Relaxed point defects in Ta4SiC2 (Cmcm)

Each is one defect in a periodic cell, named by the atoms that it adds and removes. Nearby atoms may have rearranged, and its site needn't be the most stable one. Unless it was free, the lattice is the bulk crystal's, which may come from another functional.

Mn in place of one Ta atom (C20MnSi10Ta39, net moment 3.2 μB), relaxed in r2SCAN:
70
Lattice="-8.2077 -5.1995 0 16.4155 0 0 0 0 11.0099" pbc="T T T"
Ta -4.922 -5.198 0.009
Ta 4.929 -5.199 0.008
C -1.644 -1.413 0.69
C 1.651 -1.413 0.69
C 4.924 -1.427 0.697
C 8.211 -1.406 0.719
C 11.499 -1.427 0.697
Ta -3.256 -2.8 1.233
Ta 3.263 -2.8 1.232
Ta 6.587 -2.771 1.224
Ta 9.836 -2.771 1.224
Ta 0.003 -2.74 1.218
Si -1.532 -4.191 2.754
Si 1.538 -4.191 2.754
Si -4.913 -4.08 2.753
Si 4.92 -4.08 2.754
Si 8.212 -4.089 2.754
Mn 8.211 -0.923 2.753
Ta 1.652 -0.77 2.754
Ta 4.93 -0.788 2.754
Ta 11.493 -0.788 2.754
Ta 14.77 -0.77 2.754
Ta -3.257 -2.801 4.275
Ta 3.264 -2.8 4.275
Ta 6.587 -2.772 4.284
Ta 9.836 -2.772 4.284
Ta 0.003 -2.74 4.289
C -1.645 -1.413 4.818
C 1.651 -1.413 4.818
C 4.924 -1.428 4.81
C 8.211 -1.407 4.789
C 11.499 -1.427 4.811
Ta -4.922 -5.198 5.498
Ta 4.929 -5.199 5.499
Ta 8.211 -5.195 5.516
Ta 6.584 -0.006 5.522
Ta 9.838 -0.004 5.52
C -3.278 -3.774 6.185
C 0.004 -3.764 6.18
C 3.285 -3.773 6.184
C 6.567 -3.768 6.184
C 9.856 -3.769 6.184
Ta -1.641 -2.405 6.725
Ta 1.648 -2.404 6.724
Ta 4.928 -2.401 6.716
Ta 8.212 -2.412 6.735
Ta 11.495 -2.401 6.717
Ta -6.558 -4.396 8.259
Ta -3.279 -4.401 8.259
Ta 0.004 -4.39 8.259
Ta 3.285 -4.402 8.259
Ta 6.565 -4.396 8.259
Si 0.003 -1.093 8.259
Si 3.289 -1.102 8.258
Si 6.573 -1.099 8.259
Si 9.85 -1.099 8.259
Si 13.134 -1.102 8.259
Ta -1.641 -2.404 9.793
Ta 1.648 -2.404 9.793
Ta 4.928 -2.401 9.801
Ta 8.212 -2.412 9.782
Ta 11.495 -2.401 9.801
C -3.278 -3.774 10.334
C 0.004 -3.764 10.338
C 3.285 -3.773 10.333
C 6.566 -3.768 10.334
C 9.856 -3.769 10.334
Ta 8.211 -5.196 11
Ta 6.584 -0.007 10.994
Ta 9.839 -0.005 10.995

Mn in place of one Si atom (C20MnSi9Ta40, net moment 1.9 μB), relaxed in r2SCAN:
70
Lattice="-8.2077 -5.1995 0 16.4155 0 0 0 0 11.0099" pbc="T T T"
Ta 3.271 -0.004 0.01
Ta 13.144 -0.004 0.01
C -1.643 -1.434 0.678
C 1.643 -1.434 0.678
C 4.923 -1.42 0.69
C 8.208 -1.402 0.67
C 11.492 -1.42 0.69
Ta -3.3 -2.794 1.222
Ta 0 -2.797 1.207
Ta 3.3 -2.794 1.222
Ta 6.595 -2.769 1.216
Ta 9.82 -2.769 1.216
Si -4.996 -4.11 2.752
Si -1.644 -4.081 2.752
Si 1.644 -4.081 2.752
Si 4.996 -4.11 2.752
Mn 8.208 -4.09 2.752
Ta 1.592 -0.822 2.752
Ta 4.911 -0.765 2.752
Ta 8.208 -0.774 2.752
Ta 11.504 -0.765 2.752
Ta 14.824 -0.822 2.752
Ta -3.3 -2.794 4.283
Ta 0 -2.797 4.297
Ta 3.3 -2.794 4.283
Ta 6.595 -2.769 4.289
Ta 9.82 -2.769 4.289
C -1.643 -1.434 4.826
C 1.643 -1.434 4.826
C 4.923 -1.42 4.815
C 8.208 -1.402 4.835
C 11.492 -1.42 4.815
Ta -1.644 -5.197 5.522
Ta 1.644 -5.197 5.522
Ta 3.271 -0.004 5.495
Ta 13.144 -0.004 5.495
Ta 0 -0.025 5.57
C -3.298 -3.778 6.187
C 0 -3.78 6.196
C 3.298 -3.778 6.187
C 6.567 -3.775 6.184
C 9.848 -3.775 6.184
Ta -1.646 -2.419 6.729
Ta 1.646 -2.419 6.729
Ta 4.927 -2.405 6.725
Ta 8.208 -2.41 6.732
Ta 11.488 -2.405 6.725
Ta -6.565 -4.41 8.257
Ta -3.291 -4.405 8.257
Ta 0 -4.401 8.257
Ta 3.291 -4.405 8.257
Ta 6.565 -4.41 8.257
Si 0 -1.107 8.257
Si 3.282 -1.11 8.257
Si 6.564 -1.097 8.257
Si 9.851 -1.097 8.257
Si 13.134 -1.11 8.257
Ta -1.646 -2.419 9.786
Ta 1.646 -2.419 9.786
Ta 4.927 -2.405 9.79
Ta 8.208 -2.41 9.783
Ta 11.488 -2.405 9.79
C -3.298 -3.778 10.328
C 0 -3.78 10.319
C 3.298 -3.778 10.328
C 6.567 -3.775 10.331
C 9.848 -3.775 10.331
Ta 0 -0.025 10.945
Ta -1.644 -5.197 10.993
Ta 1.644 -5.197 10.993

Mn in place of one C atom (C19MnSi10Ta40), relaxed in r2SCAN:
70
Lattice="-8.2077 -5.1995 0 16.4155 0 0 0 0 11.0099" pbc="T T T"
Ta -4.974 -5.152 0.067
Ta 4.974 -5.152 0.067
C -1.643 -1.38 0.699
C 1.643 -1.38 0.699
C 4.868 -1.396 0.674
C 11.548 -1.396 0.674
Mn 8.208 -0.308 0.914
Ta -3.272 -2.772 1.213
Ta 3.272 -2.772 1.213
Ta 0 -2.712 1.166
Ta 6.556 -2.705 1.206
Ta 9.859 -2.705 1.206
Si -1.488 -4.201 2.668
Si 1.488 -4.201 2.668
Si -4.922 -4.088 2.668
Si 4.922 -4.088 2.668
Si 8.208 -3.996 2.73
Ta 4.965 -0.782 2.763
Ta 11.45 -0.782 2.763
Ta 1.621 -0.744 2.769
Ta 14.794 -0.744 2.769
Ta 8.208 -1.079 3.05
Ta -3.261 -2.828 4.247
Ta 3.261 -2.828 4.247
Ta 0 -2.802 4.29
Ta 6.522 -2.897 4.352
Ta 9.894 -2.897 4.352
C -1.649 -1.46 4.803
C 1.649 -1.46 4.803
C 4.903 -1.474 4.809
C 11.512 -1.474 4.809
C 8.208 -1.547 5.043
Ta 3.286 -0.055 5.53
Ta 13.13 -0.055 5.53
Ta 0 -0.081 5.557
Ta 6.566 -0.069 5.575
Ta 9.85 -0.069 5.575
C -3.279 -3.812 6.145
C 3.279 -3.812 6.145
C 6.556 -3.85 6.248
C 9.86 -3.85 6.248
C 0 -3.816 6.184
Ta -1.642 -2.45 6.708
Ta 1.642 -2.45 6.708
Ta 4.916 -2.451 6.721
Ta 11.5 -2.451 6.721
Ta 8.208 -2.54 6.828
Ta -3.316 -4.399 8.219
Ta 3.316 -4.399 8.219
Si 0 -1.147 8.248
Si 3.281 -1.134 8.21
Si 6.551 -1.098 8.22
Si 9.864 -1.098 8.22
Si 13.135 -1.134 8.21
Ta -6.562 -4.451 8.306
Ta 6.562 -4.451 8.306
Ta 0 -4.405 8.29
Ta -1.645 -2.382 9.779
Ta 1.645 -2.382 9.779
Ta 4.929 -2.406 9.756
Ta 11.486 -2.406 9.756
Ta 8.208 -2.334 9.82
C -3.35 -3.713 10.291
C 3.35 -3.713 10.291
C 6.569 -3.74 10.334
C 9.846 -3.74 10.334
C 0 -3.86 10.382
Ta 6.289 -0.014 10.698
Ta 10.126 -0.014 10.698
Ta 8.208 -5.15 10.999
